Relaxed crystal structures

Hf4FeN2 (Cmcm), relaxed in r2SCAN:
{"group": "Cmcm", "cell": {"a": 3.241, "b": 10.899, "c": 11.458}, "sites": [["Hf", "4a", 0, 0, 0], ["Hf", "4c", 0, 0.4315, 0.25], ["Hf", "8f", 0, 0.2707, 0.6135], ["Fe", "4c", 0, 0.1097, 0.25], ["N", "8f", 0, 0.3665, 0.0574]]}

Hf4MnN2 (Cmcm), relaxed in r2SCAN:
{"group": "Cmcm", "cell": {"a": 3.259, "b": 11.016, "c": 11.482}, "sites": [["Hf", "4a", 0, 0, 0], ["Hf", "4c", 0, 0.4262, 0.25], ["Hf", "8f", 0, 0.268, 0.6119], ["Mn", "4c", 0, 0.1063, 0.25], ["N", "8f", 0, 0.3656, 0.0573]]}
